Relaxed structures from a DFT study of Ta(NMe2)5 adsorbed on TiN(111), with a full layer of NH in the places of the next N

They can include metastable forms and reference structures, such as a clean host or a free molecule. Learned potentials proposed many of the starting structures, and made any amorphous part.

A slab (C10H49N81O19TaTi76), relaxed in r2SCAN+rVV10 with the first 76 atoms held:
236
Lattice="13.0203 0 0 -6.5102 11.2759 0 0 0 34" pbc="T T F"
O 1.713 0.198 5
O 6.853 0.791 5
O 11.992 1.385 5
O 4.112 1.978 5
O 9.251 2.572 5
O 1.371 3.165 5
O 6.51 3.759 5
O -1.371 4.352 5
O 3.769 4.946 5
O 8.909 5.539 5
O 1.028 6.133 5
O 6.168 6.726 5
O -1.713 7.319 5
O 3.426 7.913 5
O -4.454 8.506 5
O 0.685 9.1 5
O 5.825 9.693 5
O -2.056 10.287 5
O 3.084 10.88 5
Ti 3.426 0.396 5.95
Ti 8.566 0.989 5.95
Ti 0.685 1.583 5.95
Ti 5.825 2.176 5.95
Ti 10.964 2.769 5.95
Ti 3.084 3.363 5.95
Ti 8.223 3.957 5.95
Ti 0.343 4.55 5.95
Ti 5.482 5.143 5.95
Ti -2.398 5.737 5.95
Ti 2.741 6.33 5.95
Ti 7.881 6.924 5.95
Ti 0 7.517 5.95
Ti 5.14 8.111 5.95
Ti -2.741 8.704 5.95
Ti 2.398 9.298 5.95
Ti -5.482 9.891 5.95
Ti -0.343 10.485 5.95
Ti 4.797 11.078 5.95
N 0 0 7.17
N 5.14 0.594 7.17
N 10.279 1.187 7.17
N 2.398 1.78 7.17
N 7.538 2.374 7.17
N -0.343 2.967 7.17
N 4.797 3.561 7.17
N 9.937 4.154 7.17
N 2.056 4.748 7.17
N 7.195 5.341 7.17
N -0.685 5.935 7.17
N 4.454 6.528 7.17
N -3.426 7.122 7.17
N 1.713 7.715 7.17
N 6.853 8.309 7.17
N -1.028 8.902 7.17
N 4.112 9.495 7.17
N -3.769 10.089 7.17
N 1.371 10.682 7.17
Ti 1.713 0.198 8.389
Ti 6.853 0.791 8.389
Ti 11.992 1.385 8.389
Ti 4.112 1.978 8.389
Ti 9.251 2.572 8.389
Ti 1.371 3.165 8.389
Ti 6.51 3.759 8.389
Ti -1.371 4.352 8.389
Ti 3.769 4.946 8.389
Ti 8.909 5.539 8.389
Ti 1.028 6.133 8.389
Ti 6.168 6.726 8.389
Ti -1.713 7.319 8.389
Ti 3.426 7.913 8.389
Ti -4.454 8.506 8.389
Ti 0.685 9.1 8.389
Ti 5.825 9.693 8.389
Ti -2.056 10.287 8.389
Ti 3.084 10.88 8.389
N 3.427 0.396 9.61
N 8.566 0.989 9.61
N 0.686 1.583 9.608
N 5.826 2.176 9.611
N 10.964 2.77 9.609
N 3.085 3.363 9.61
N 8.224 3.957 9.61
N 0.343 4.551 9.609
N 5.483 5.143 9.61
N -2.398 5.738 9.609
N 2.742 6.331 9.609
N 7.882 6.924 9.61
N 0.001 7.518 9.61
N 5.141 8.11 9.609
N -2.74 8.704 9.61
N 2.399 9.298 9.609
N -5.481 9.891 9.61
N -0.342 10.485 9.61
N 4.798 11.078 9.609
Ti 0.002 -0.001 10.831
Ti 5.141 0.593 10.834
Ti 10.282 1.187 10.831
Ti 2.401 1.78 10.831
Ti 7.541 2.373 10.832
Ti -0.34 2.968 10.826
Ti 4.798 3.562 10.833
Ti 9.939 4.156 10.832
Ti 2.058 4.749 10.832
Ti 7.198 5.342 10.832
Ti -0.682 5.936 10.831
Ti 4.456 6.528 10.833
Ti -3.425 7.122 10.834
Ti 1.715 7.716 10.83
Ti 6.856 8.309 10.832
Ti -1.026 8.902 10.831
Ti 4.115 9.495 10.829
Ti -3.767 10.089 10.833
Ti 1.373 10.684 10.833
N 11.993 1.384 12.046
N 9.251 2.57 12.05
N 1.371 3.166 12.047
N 6.511 3.76 12.05
N -1.369 4.353 12.047
N 3.427 7.912 12.048
N 0.686 9.098 12.049
N 5.826 9.693 12.05
N 1.715 0.197 12.05
N 6.856 0.791 12.053
N 4.112 1.978 12.052
N 3.77 4.945 12.053
N 8.91 5.54 12.052
N 1.029 6.133 12.05
N 6.169 6.725 12.051
N -1.712 7.32 12.052
N -4.453 8.507 12.053
N -2.056 10.287 12.053
N 3.085 10.881 12.05
Ti 3.426 0.399 13.289
Ti 8.567 0.99 13.293
Ti 0.682 1.582 13.274
Ti 5.828 2.175 13.28
Ti 10.966 2.768 13.274
Ti 3.086 3.364 13.285
Ti 8.227 3.96 13.282
Ti 0.34 4.548 13.28
Ti 5.481 5.144 13.288
Ti -2.398 5.739 13.284
Ti 2.742 6.328 13.284
Ti 7.882 6.925 13.286
Ti 0.002 7.517 13.284
Ti 5.143 8.112 13.279
Ti -2.739 8.707 13.285
Ti 2.403 9.294 13.277
Ti -5.481 9.893 13.285
Ti -0.34 10.484 13.282
Ti 4.797 11.075 13.28
N 2.393 1.783 14.347
N 9.942 4.153 14.345
N 1.373 10.678 14.349
N 0 0.001 14.353
N 5.143 0.594 14.353
N 10.282 1.188 14.355
N 7.539 2.378 14.354
N -0.343 2.966 14.352
N 4.8 3.558 14.354
N 2.055 4.745 14.355
N 7.195 5.341 14.357
N -0.684 5.933 14.355
N 4.455 6.53 14.351
N -3.425 7.122 14.357
N 1.716 7.714 14.356
N 6.853 8.309 14.357
N -1.025 8.903 14.357
N 4.113 9.494 14.354
N -3.768 10.091 14.359
H 0.004 0.003 15.367
H 5.161 0.587 15.367
H 10.32 1.186 15.369
H 2.347 1.803 15.359
H 7.539 2.413 15.368
H -0.342 2.961 15.367
H 4.812 3.527 15.368
H 9.979 4.127 15.357
H 2.031 4.747 15.37
H 7.191 5.332 15.372
H -0.682 5.931 15.37
H 4.452 6.565 15.364
H -3.419 7.124 15.372
H 1.721 7.713 15.371
H 6.853 8.308 15.371
H -1.021 8.901 15.372
H 4.116 9.493 15.368
H -3.765 10.086 15.374
H 1.389 10.631 15.361
H 3.67 1.097 16.727
H 6.901 0.787 16.846
H 8.693 4.871 16.802
H 8.652 1.021 16.884
H 3.746 4.927 16.925
H 5.498 5.159 16.914
H 3.538 2.757 17.32
H 8.838 3.189 17.334
C 7.78 0.724 17.49
C 4.612 5.204 17.55
C 3.648 1.721 17.632
C 8.726 4.213 17.684
H -1.46 10.807 17.715
H 1.425 10.942 17.761
H 4.455 6.252 17.852
H 7.324 6.398 17.88
H 2.75 1.428 18.198
H 9.628 4.491 18.25
N 4.852 1.528 18.421
N 7.528 4.37 18.49
C 4.999 0.1 18.657
N 7.625 1.552 18.66
N 4.752 4.338 18.695
C 7.379 5.785 18.794
H 9.719 1.786 18.939
H 2.655 4.107 18.952
Ta 6.186 2.938 19.068
H -2.383 10.992 19.208
H -0.613 11.161 19.235
H 6.482 5.97 19.383
H 8.251 6.145 19.361
C 8.815 1.477 19.487
C 3.556 4.394 19.515
H 8.985 0.445 19.829
H 3.389 5.417 19.887
H 8.722 2.117 20.366
H 3.641 3.728 20.375
N 6.177 2.895 21.04
H 5.193 1.042 21.176
H 7.166 4.733 21.277
C 5.627 1.804 21.822
C 6.731 3.938 21.88
H 6.404 1.332 22.44
H 4.84 2.165 22.5
H 7.518 3.538 22.535
H 5.957 4.378 22.524

A slab (C10H49N81O19TaTi76), relaxed in r2SCAN+rVV10 with the first 76 atoms held:
236
Lattice="13.0203 0 0 -6.5102 11.2759 0 0 0 34" pbc="T T F"
O 1.713 0.198 5
O 6.853 0.791 5
O 11.992 1.385 5
O 4.112 1.978 5
O 9.251 2.572 5
O 1.371 3.165 5
O 6.51 3.759 5
O -1.371 4.352 5
O 3.769 4.946 5
O 8.909 5.539 5
O 1.028 6.133 5
O 6.168 6.726 5
O -1.713 7.319 5
O 3.426 7.913 5
O -4.454 8.506 5
O 0.685 9.1 5
O 5.825 9.693 5
O -2.056 10.287 5
O 3.084 10.88 5
Ti 3.426 0.396 5.95
Ti 8.566 0.989 5.95
Ti 0.685 1.583 5.95
Ti 5.825 2.176 5.95
Ti 10.964 2.769 5.95
Ti 3.084 3.363 5.95
Ti 8.223 3.957 5.95
Ti 0.343 4.55 5.95
Ti 5.482 5.143 5.95
Ti -2.398 5.737 5.95
Ti 2.741 6.33 5.95
Ti 7.881 6.924 5.95
Ti 0 7.517 5.95
Ti 5.14 8.111 5.95
Ti -2.741 8.704 5.95
Ti 2.398 9.298 5.95
Ti -5.482 9.891 5.95
Ti -0.343 10.485 5.95
Ti 4.797 11.078 5.95
N 0 0 7.17
N 5.14 0.594 7.17
N 10.279 1.187 7.17
N 2.398 1.78 7.17
N 7.538 2.374 7.17
N -0.343 2.967 7.17
N 4.797 3.561 7.17
N 9.937 4.154 7.17
N 2.056 4.748 7.17
N 7.195 5.341 7.17
N -0.685 5.935 7.17
N 4.454 6.528 7.17
N -3.426 7.122 7.17
N 1.713 7.715 7.17
N 6.853 8.309 7.17
N -1.028 8.902 7.17
N 4.112 9.495 7.17
N -3.769 10.089 7.17
N 1.371 10.682 7.17
Ti 1.713 0.198 8.389
Ti 6.853 0.791 8.389
Ti 11.992 1.385 8.389
Ti 4.112 1.978 8.389
Ti 9.251 2.572 8.389
Ti 1.371 3.165 8.389
Ti 6.51 3.759 8.389
Ti -1.371 4.352 8.389
Ti 3.769 4.946 8.389
Ti 8.909 5.539 8.389
Ti 1.028 6.133 8.389
Ti 6.168 6.726 8.389
Ti -1.713 7.319 8.389
Ti 3.426 7.913 8.389
Ti -4.454 8.506 8.389
Ti 0.685 9.1 8.389
Ti 5.825 9.693 8.389
Ti -2.056 10.287 8.389
Ti 3.084 10.88 8.389
N 3.427 0.396 9.61
N 8.567 0.99 9.609
N 0.686 1.582 9.61
N 5.825 2.177 9.61
N 10.966 2.77 9.61
N 3.085 3.363 9.61
N 8.224 3.957 9.609
N 0.344 4.55 9.61
N 5.482 5.143 9.609
N -2.397 5.737 9.609
N 2.741 6.33 9.61
N 7.882 6.924 9.609
N 0.001 7.517 9.61
N 5.14 8.111 9.609
N -2.74 8.704 9.609
N 2.399 9.297 9.61
N -5.482 9.892 9.61
N -0.342 10.485 9.61
N 4.798 11.078 9.61
Ti 0.002 0 10.833
Ti 5.141 0.596 10.829
Ti 10.284 1.188 10.83
Ti 2.4 1.782 10.834
Ti 7.539 2.374 10.831
Ti -0.34 2.967 10.832
Ti 4.798 3.561 10.834
Ti 9.94 4.154 10.828
Ti 2.059 4.747 10.831
Ti 7.196 5.342 10.829
Ti -0.683 5.935 10.835
Ti 4.457 6.528 10.832
Ti -3.424 7.121 10.832
Ti 1.716 7.715 10.833
Ti 6.854 8.309 10.83
Ti -1.025 8.9 10.831
Ti 4.114 9.496 10.832
Ti -3.768 10.09 10.83
Ti 1.374 10.683 10.831
N 6.853 0.794 12.048
N 9.254 2.573 12.047
N 8.911 5.538 12.047
N 6.167 6.726 12.05
N -4.454 8.507 12.048
N -2.057 10.287 12.046
N 3.086 10.88 12.05
N 1.714 0.197 12.051
N 11.994 1.384 12.052
N 4.114 1.978 12.053
N 1.372 3.165 12.052
N 6.51 3.758 12.051
N -1.37 4.352 12.051
N 3.77 4.945 12.051
N 1.029 6.133 12.052
N -1.711 7.319 12.055
N 3.427 7.914 12.051
N 0.687 9.097 12.05
N 5.825 9.693 12.052
Ti 3.427 0.396 13.283
Ti 8.569 0.991 13.276
Ti 0.686 1.581 13.285
Ti 5.827 2.175 13.293
Ti 10.967 2.772 13.284
Ti 3.086 3.362 13.284
Ti 8.226 3.961 13.277
Ti 0.348 4.547 13.279
Ti 5.484 5.143 13.284
Ti -2.396 5.738 13.286
Ti 2.743 6.328 13.28
Ti 7.877 6.925 13.274
Ti 0.001 7.519 13.296
Ti 5.139 8.111 13.284
Ti -2.739 8.701 13.282
Ti 2.399 9.297 13.287
Ti -5.481 9.89 13.284
Ti -0.342 10.488 13.269
Ti 4.796 11.079 13.285
N 7.545 2.375 14.347
N -3.431 7.12 14.346
N -3.765 10.085 14.345
N 1.368 10.687 14.337
N 5.14 0.587 14.357
N 10.278 1.188 14.355
N 2.4 1.778 14.358
N -0.341 2.967 14.356
N 4.799 3.561 14.36
N 9.937 4.155 14.356
N 2.057 4.747 14.357
N 7.198 5.342 14.352
N -0.683 5.932 14.357
N 4.455 6.527 14.356
N 1.715 7.715 14.359
N 6.855 8.307 14.355
N -1.026 8.909 14.354
N 4.111 9.495 14.358
N -6.509 11.274 14.357
H 1.35 10.701 15.348
H 5.141 0.545 15.371
H 10.281 1.189 15.37
H 2.397 1.785 15.373
H 7.595 2.39 15.359
H -0.335 2.965 15.37
H 4.791 3.574 15.375
H 9.938 4.155 15.371
H 2.06 4.744 15.372
H 7.202 5.34 15.367
H -0.659 5.887 15.37
H 4.458 6.525 15.37
H -3.478 7.109 15.357
H 1.746 7.687 15.373
H 6.854 8.302 15.37
H -1.02 8.961 15.368
H 4.116 9.49 15.373
H -3.748 10.077 15.358
H -6.505 11.271 15.372
H -1.771 7.381 16.569
H 6.03 1.986 16.68
H 1.042 9.18 16.916
H 3.268 0.178 17.055
H 2.263 10.451 17.128
H 7.234 0.819 17.242
H -4.449 10.164 17.239
H -2.943 8.511 17.258
C -2.178 7.778 17.51
C 6.489 1.54 17.574
H 0.317 7.003 17.561
C 1.703 9.653 17.643
H 4.012 2.322 17.798
C -3.878 10.939 17.777
H -2.658 6.934 18.032
H 2.457 8.912 17.959
H 7.003 2.354 18.108
H 1.887 0.381 18.155
N -1.127 8.366 18.324
N 5.483 0.916 18.417
C -0.101 7.353 18.519
C 4.472 1.919 18.714
N 0.957 10.174 18.765
N -3.094 10.365 18.846
H -0.531 6.472 19.017
H 8.802 0.516 19.085
H 0.718 7.729 19.129
H -4.43 8.742 19.138
Ta -1.064 10.262 19.078
H 4.929 2.77 19.24
H 3.68 1.511 19.339
C 1.843 10.943 19.622
C -3.952 9.559 19.698
H 2.673 10.319 19.986
H -4.761 10.171 20.126
H 7.817 0.062 20.486
H -3.385 9.118 20.518
N -1.024 10.207 21.049
H -0.036 8.357 21.15
H 4.51 0.772 21.299
C -0.434 9.126 21.811
C -1.577 11.241 21.897
H 0.388 9.491 22.444
H -1.177 8.657 22.472
H -2.373 10.84 22.542
H 5.705 0.395 22.551

A slab (C10H49N81O19TaTi76), relaxed in r2SCAN+rVV10 with the first 76 atoms held:
236
Lattice="13.0203 0 0 -6.5102 11.2759 0 0 0 34" pbc="T T F"
O 1.713 0.198 5
O 6.853 0.791 5
O 11.992 1.385 5
O 4.112 1.978 5
O 9.251 2.572 5
O 1.371 3.165 5
O 6.51 3.759 5
O -1.371 4.352 5
O 3.769 4.946 5
O 8.909 5.539 5
O 1.028 6.133 5
O 6.168 6.726 5
O -1.713 7.319 5
O 3.426 7.913 5
O -4.454 8.506 5
O 0.685 9.1 5
O 5.825 9.693 5
O -2.056 10.287 5
O 3.084 10.88 5
Ti 3.426 0.396 5.95
Ti 8.566 0.989 5.95
Ti 0.685 1.583 5.95
Ti 5.825 2.176 5.95
Ti 10.964 2.769 5.95
Ti 3.084 3.363 5.95
Ti 8.223 3.957 5.95
Ti 0.343 4.55 5.95
Ti 5.482 5.143 5.95
Ti -2.398 5.737 5.95
Ti 2.741 6.33 5.95
Ti 7.881 6.924 5.95
Ti 0 7.517 5.95
Ti 5.14 8.111 5.95
Ti -2.741 8.704 5.95
Ti 2.398 9.298 5.95
Ti -5.482 9.891 5.95
Ti -0.343 10.485 5.95
Ti 4.797 11.078 5.95
N 0 0 7.17
N 5.14 0.594 7.17
N 10.279 1.187 7.17
N 2.398 1.78 7.17
N 7.538 2.374 7.17
N -0.343 2.967 7.17
N 4.797 3.561 7.17
N 9.937 4.154 7.17
N 2.056 4.748 7.17
N 7.195 5.341 7.17
N -0.685 5.935 7.17
N 4.454 6.528 7.17
N -3.426 7.122 7.17
N 1.713 7.715 7.17
N 6.853 8.309 7.17
N -1.028 8.902 7.17
N 4.112 9.495 7.17
N -3.769 10.089 7.17
N 1.371 10.682 7.17
Ti 1.713 0.198 8.389
Ti 6.853 0.791 8.389
Ti 11.992 1.385 8.389
Ti 4.112 1.978 8.389
Ti 9.251 2.572 8.389
Ti 1.371 3.165 8.389
Ti 6.51 3.759 8.389
Ti -1.371 4.352 8.389
Ti 3.769 4.946 8.389
Ti 8.909 5.539 8.389
Ti 1.028 6.133 8.389
Ti 6.168 6.726 8.389
Ti -1.713 7.319 8.389
Ti 3.426 7.913 8.389
Ti -4.454 8.506 8.389
Ti 0.685 9.1 8.389
Ti 5.825 9.693 8.389
Ti -2.056 10.287 8.389
Ti 3.084 10.88 8.389
N 3.427 0.395 9.609
N 8.567 0.989 9.609
N 0.686 1.582 9.609
N 5.826 2.176 9.609
N 10.965 2.77 9.61
N 3.084 3.363 9.609
N 8.224 3.957 9.609
N 0.343 4.551 9.61
N 5.482 5.144 9.609
N -2.397 5.737 9.611
N 2.741 6.331 9.61
N 7.882 6.924 9.609
N 0 7.517 9.611
N 5.14 8.112 9.609
N -2.74 8.704 9.61
N 2.399 9.298 9.61
N -5.482 9.891 9.609
N -0.342 10.484 9.61
N 4.798 11.078 9.609
Ti 0.002 -0.001 10.831
Ti 5.141 0.594 10.831
Ti 10.28 1.186 10.831
Ti 2.401 1.781 10.831
Ti 7.54 2.373 10.832
Ti -0.34 2.966 10.832
Ti 4.801 3.561 10.829
Ti 9.938 4.155 10.831
Ti 2.059 4.748 10.832
Ti 7.196 5.342 10.829
Ti -0.683 5.936 10.837
Ti 4.458 6.53 10.83
Ti -3.424 7.122 10.832
Ti 1.715 7.716 10.832
Ti 6.853 8.31 10.829
Ti -1.027 8.902 10.835
Ti 4.113 9.496 10.832
Ti -3.768 10.09 10.83
Ti 1.372 10.683 10.83
N 1.714 0.196 12.05
N 4.114 1.977 12.049
N 9.252 2.572 12.05
N 1.371 3.164 12.05
N 6.51 3.759 12.05
N 3.771 4.946 12.047
N 8.909 5.539 12.049
N 6.166 6.727 12.049
N 3.427 7.914 12.05
N -4.455 8.508 12.048
N 6.854 0.792 12.05
N 11.992 1.384 12.05
N -1.37 4.352 12.052
N 1.029 6.133 12.053
N -1.712 7.319 12.056
N 0.686 9.099 12.051
N 5.825 9.694 12.051
N -2.056 10.287 12.05
N 3.085 10.882 12.05
Ti 3.43 0.391 13.281
Ti 8.567 0.992 13.283
Ti 0.69 1.58 13.28
Ti 5.825 2.176 13.283
Ti 10.964 2.772 13.283
Ti 3.086 3.357 13.276
Ti 8.22 3.959 13.281
Ti 0.347 4.546 13.287
Ti 5.478 5.143 13.283
Ti -2.398 5.74 13.291
Ti 2.741 6.335 13.28
Ti 7.875 6.923 13.272
Ti 0.001 7.518 13.293
Ti 5.139 8.112 13.283
Ti -2.738 8.704 13.284
Ti 2.4 9.303 13.28
Ti -5.48 9.889 13.284
Ti -0.339 10.488 13.28
Ti 4.799 11.081 13.285
N -0.34 2.965 14.349
N 9.934 4.157 14.349
N 2.061 4.746 14.343
N -3.434 7.122 14.346
N 0.002 0.001 14.356
N 5.141 0.593 14.355
N 10.28 1.189 14.355
N 2.401 1.779 14.354
N 7.539 2.375 14.355
N 4.795 3.561 14.356
N 7.195 5.342 14.353
N -0.682 5.93 14.36
N 4.452 6.527 14.356
N 1.715 7.717 14.357
N 6.854 8.306 14.354
N -1.026 8.905 14.356
N 4.112 9.497 14.355
N -3.768 10.086 14.357
N 1.372 10.683 14.355
H 5.145 0.591 15.369
H 10.27 1.182 15.369
H 2.419 1.761 15.368
H 7.54 2.375 15.37
H -0.347 2.918 15.361
H 4.801 3.556 15.37
H 9.915 4.163 15.362
H 2.141 4.743 15.353
H 7.19 5.343 15.368
H -0.653 5.883 15.373
H 4.459 6.53 15.371
H -3.513 7.148 15.356
H 1.729 7.753 15.37
H 6.856 8.301 15.369
H -1.014 8.932 15.37
H 4.114 9.496 15.37
H -3.764 10.084 15.372
H 1.375 10.685 15.37
H -6.502 11.271 15.371
H -1.896 7.151 16.486
H 1.266 3.501 16.716
H 1.522 6.037 16.777
H -1.575 3.8 16.869
H 9.182 5.709 17.03
H 11.364 2.066 17.238
H 9.884 3.035 17.222
C 10.952 3.055 17.497
C -1.789 7.282 17.571
C 1.283 3.513 17.816
H -0.749 7.543 17.776
C 1.643 5.885 17.86
H -2.41 8.148 17.857
H 2.317 3.316 18.132
H 2.706 5.681 18.051
C 9.436 5.819 18.098
H 0.654 2.696 18.169
N 0.818 4.787 18.338
N -2.174 6.076 18.282
H 1.378 6.814 18.365
H 8.821 6.649 18.483
H 9.135 4.908 18.616
N -1.874 3.347 18.904
H 9.296 2.479 19.426
Ta -0.838 5.033 19.404
H 10.682 1.395 19.569
C 10.361 2.439 19.708
H -2.267 7.832 20.099
H -0.848 8.891 20.247
N -0.451 6.815 20.318
H 0.348 2.476 20.431
C -1.303 7.949 20.591
H 10.443 2.691 20.763
H 1.319 7.845 20.817
H 1.44 6.077 20.887
C 0.78 6.924 21.082
N -0.617 4.167 21.226
C 0.004 2.87 21.388
H -1.481 8.063 21.672
H -0.68 2.127 21.826
H 0.874 2.94 22.058
H 0.588 6.961 22.165
H -1.548 5.651 22.377
C -1.136 4.647 22.485
H -1.934 3.994 22.873
H -0.352 4.676 23.257

The free adsorbate (C10H30N5Ta), relaxed in r2SCAN+rVV10:
46
C10H30N5Ta
Ta 0 -0.001 0.058
C 1.116 2.795 0.256
N 1.356 1.48 -0.314
C 2.435 1.556 -1.273
H 0.871 3.539 -0.517
H 0.292 2.77 0.97
H 2.013 3.158 0.779
H 2.571 0.601 -1.775
H 3.384 1.839 -0.793
H 2.232 2.32 -2.04
C -2.723 1.358 0.05
N -1.422 1.296 -0.579
C -1.365 2.154 -1.739
H -2.924 2.373 0.424
H -2.783 0.671 0.895
H -3.54 1.103 -0.643
H -0.364 2.152 -2.171
H -1.629 3.191 -1.483
H -2.072 1.832 -2.521
C 1.378 -2.081 -1.816
N 1.426 -1.271 -0.622
C 2.723 -1.36 0.014
H 0.379 -2.062 -2.254
H 1.641 -3.128 -1.601
H 2.09 -1.728 -2.579
H 2.922 -2.389 0.347
H 2.777 -0.707 0.886
H 3.544 -1.076 -0.663
C 1.034 0.524 2.882
N -0.007 -0.042 2.041
C -1.054 -0.641 2.851
H 1.805 0.997 2.277
H 1.505 -0.254 3.5
H 0.62 1.278 3.565
H -1.53 0.111 3.497
H -1.821 -1.089 2.222
H -0.644 -1.423 3.505
C -1.118 -2.803 0.134
N -1.353 -1.466 -0.384
C -2.426 -1.503 -1.352
H -0.299 -2.807 0.854
H -2.017 -3.187 0.636
H -0.868 -3.515 -0.667
H -2.218 -2.235 -2.148
H -3.378 -1.804 -0.89
H -2.559 -0.528 -1.816

A slab (C10H49N81O19TaTi76), relaxed in rev-vdW-DF2 with the first 76 atoms held:
236
Lattice="13.0385 0 0 -6.5193 11.2917 0 0 0 34.0476" pbc="T T F"
O 1.715 0.198 5.007
O 6.863 0.792 5.007
O 12.009 1.387 5.007
O 4.118 1.981 5.007
O 9.264 2.576 5.007
O 1.373 3.169 5.007
O 6.519 3.764 5.007
O -1.373 4.358 5.007
O 3.774 4.953 5.007
O 8.921 5.547 5.007
O 1.029 6.142 5.007
O 6.177 6.735 5.007
O -1.715 7.329 5.007
O 3.431 7.924 5.007
O -4.46 8.518 5.007
O 0.686 9.113 5.007
O 5.833 9.707 5.007
O -2.059 10.301 5.007
O 3.088 10.895 5.007
Ti 3.431 0.397 5.958
Ti 8.578 0.99 5.958
Ti 0.686 1.585 5.958
Ti 5.833 2.179 5.958
Ti 10.979 2.773 5.958
Ti 3.088 3.368 5.958
Ti 8.234 3.962 5.958
Ti 0.344 4.556 5.958
Ti 5.49 5.15 5.958
Ti -2.401 5.745 5.958
Ti 2.745 6.339 5.958
Ti 7.892 6.934 5.958
Ti 0 7.527 5.958
Ti 5.147 8.122 5.958
Ti -2.745 8.716 5.958
Ti 2.401 9.311 5.958
Ti -5.49 9.905 5.958
Ti -0.344 10.5 5.958
Ti 4.804 11.094 5.958
N 0 0 7.18
N 5.147 0.595 7.18
N 10.293 1.189 7.18
N 2.401 1.782 7.18
N 7.549 2.377 7.18
N -0.344 2.971 7.18
N 4.804 3.566 7.18
N 9.951 4.16 7.18
N 2.059 4.755 7.18
N 7.205 5.348 7.18
N -0.686 5.943 7.18
N 4.46 6.537 7.18
N -3.431 7.132 7.18
N 1.715 7.726 7.18
N 6.863 8.321 7.18
N -1.029 8.915 7.18
N 4.118 9.508 7.18
N -3.774 10.103 7.18
N 1.373 10.697 7.18
Ti 1.715 0.198 8.401
Ti 6.863 0.792 8.401
Ti 12.009 1.387 8.401
Ti 4.118 1.981 8.401
Ti 9.264 2.576 8.401
Ti 1.373 3.169 8.401
Ti 6.519 3.764 8.401
Ti -1.373 4.358 8.401
Ti 3.774 4.953 8.401
Ti 8.921 5.547 8.401
Ti 1.029 6.142 8.401
Ti 6.177 6.735 8.401
Ti -1.715 7.329 8.401
Ti 3.431 7.924 8.401
Ti -4.46 8.518 8.401
Ti 0.686 9.113 8.401
Ti 5.833 9.707 8.401
Ti -2.059 10.301 8.401
Ti 3.088 10.895 8.401
N 3.432 0.396 9.623
N 8.579 0.99 9.623
N 0.687 1.585 9.623
N 5.834 2.179 9.622
N 10.98 2.774 9.623
N 3.088 3.368 9.623
N 8.236 3.963 9.623
N 0.343 4.557 9.623
N 5.49 5.151 9.623
N -2.401 5.746 9.623
N 2.745 6.339 9.623
N 7.893 6.934 9.623
N 0.001 7.528 9.623
N 5.148 8.122 9.623
N -2.744 8.717 9.623
N 2.403 9.31 9.623
N -5.489 9.905 9.623
N -0.342 10.499 9.623
N 4.805 11.094 9.623
Ti 0.002 0 10.848
Ti 5.149 0.593 10.847
Ti 10.296 1.189 10.848
Ti 2.403 1.783 10.848
Ti 7.552 2.376 10.845
Ti -0.341 2.971 10.846
Ti 4.804 3.567 10.847
Ti 9.954 4.162 10.849
Ti 2.06 4.755 10.849
Ti 7.207 5.351 10.847
Ti -0.684 5.944 10.847
Ti 4.462 6.538 10.849
Ti -3.43 7.132 10.85
Ti 1.717 7.727 10.847
Ti 6.864 8.322 10.848
Ti -1.028 8.914 10.848
Ti 4.12 9.509 10.846
Ti -3.772 10.104 10.849
Ti 1.375 10.698 10.848
N 1.717 0.198 12.068
N 6.866 0.791 12.066
N 12.011 1.387 12.065
N 4.117 1.981 12.065
N 9.265 2.574 12.066
N 1.373 3.169 12.067
N 6.52 3.765 12.062
N -1.371 4.359 12.066
N 3.775 4.952 12.068
N 8.922 5.549 12.067
N 1.03 6.142 12.067
N 6.178 6.735 12.067
N -1.714 7.33 12.068
N 3.432 7.925 12.065
N -4.459 8.519 12.068
N 0.688 9.112 12.067
N 5.835 9.707 12.066
N -2.057 10.301 12.068
N 3.089 10.896 12.067
Ti 3.433 0.397 13.301
Ti 8.58 0.992 13.305
Ti 0.687 1.585 13.299
Ti 5.836 2.179 13.288
Ti 10.981 2.772 13.296
Ti 3.089 3.368 13.302
Ti 8.238 3.964 13.293
Ti 0.341 4.556 13.296
Ti 5.488 5.151 13.299
Ti -2.401 5.747 13.3
Ti 2.745 6.339 13.299
Ti 7.893 6.934 13.303
Ti 0.002 7.527 13.3
Ti 5.15 8.124 13.294
Ti -2.742 8.719 13.299
Ti 2.406 9.309 13.297
Ti -5.487 9.906 13.3
Ti -0.339 10.499 13.298
Ti 4.807 11.091 13.294
N 0.001 0 14.381
N 5.152 0.596 14.375
N 10.297 1.188 14.378
N 2.404 1.784 14.383
N 7.547 2.383 14.373
N -0.343 2.971 14.382
N 4.809 3.561 14.375
N 9.952 4.159 14.375
N 2.058 4.754 14.38
N 7.203 5.346 14.379
N -0.685 5.942 14.383
N 4.462 6.539 14.376
N -3.43 7.131 14.383
N 1.718 7.725 14.383
N 6.863 8.319 14.384
N -1.027 8.915 14.383
N 4.12 9.508 14.381
N -3.772 10.104 14.384
N 1.375 10.697 14.382
H 5.171 0.6 15.398
H 10.33 1.169 15.401
H 2.4 1.778 15.407
H 7.542 2.411 15.395
H -0.341 2.971 15.406
H 4.823 3.529 15.397
H 9.965 4.154 15.398
H 2.037 4.758 15.404
H 7.194 5.327 15.402
H -0.684 5.941 15.407
H 4.458 6.577 15.397
H -3.418 7.146 15.407
H 1.72 7.724 15.407
H 6.864 8.321 15.408
H -1.024 8.915 15.407
H 4.126 9.508 15.405
H -3.77 10.102 15.408
H 1.384 10.674 15.405
H -6.516 11.289 15.405
H 5.391 5.143 16.944
H 8.649 5.4 16.895
H 9.016 1.599 17.007
H 3.676 4.653 16.976
H 4.109 0.814 17.112
H 7.312 1.074 17.085
H 9.029 3.775 17.524
H 3.75 2.498 17.575
C 4.496 5.1 17.58
C 8.233 1.18 17.676
C 8.751 4.793 17.818
H 4.178 6.141 17.81
H 7.005 6.75 17.884
H 8.58 0.165 17.967
C 4.015 1.512 17.97
H -0.769 10.848 18.206
H 9.591 5.237 18.393
H 3.169 1.137 18.583
N 7.52 4.8 18.597
N 5.246 1.564 18.746
N 8.01 2.017 18.835
N 4.755 4.345 18.786
C 7.142 6.19 18.833
C 5.621 0.199 19.102
H 10.082 2.484 19.074
H 2.695 3.872 19.096
Ta 6.391 3.202 19.245
H 6.212 6.256 19.413
H 7.943 6.713 19.394
C 9.215 2.095 19.647
C 3.568 4.304 19.627
H 6.554 0.18 19.678
H -1.697 11.022 19.712
H 3.277 5.327 19.944
H 9.501 1.089 20.017
H 9.065 2.75 20.516
H 3.742 3.703 20.53
N 6.42 3.281 21.229
H 7.46 5.117 21.332
H 5.385 1.46 21.506
C 7.011 4.367 21.995
C 5.848 2.261 22.095
H 6.251 4.867 22.626
H 6.624 1.813 22.746
H 7.803 3.987 22.671
H 5.072 2.694 22.756
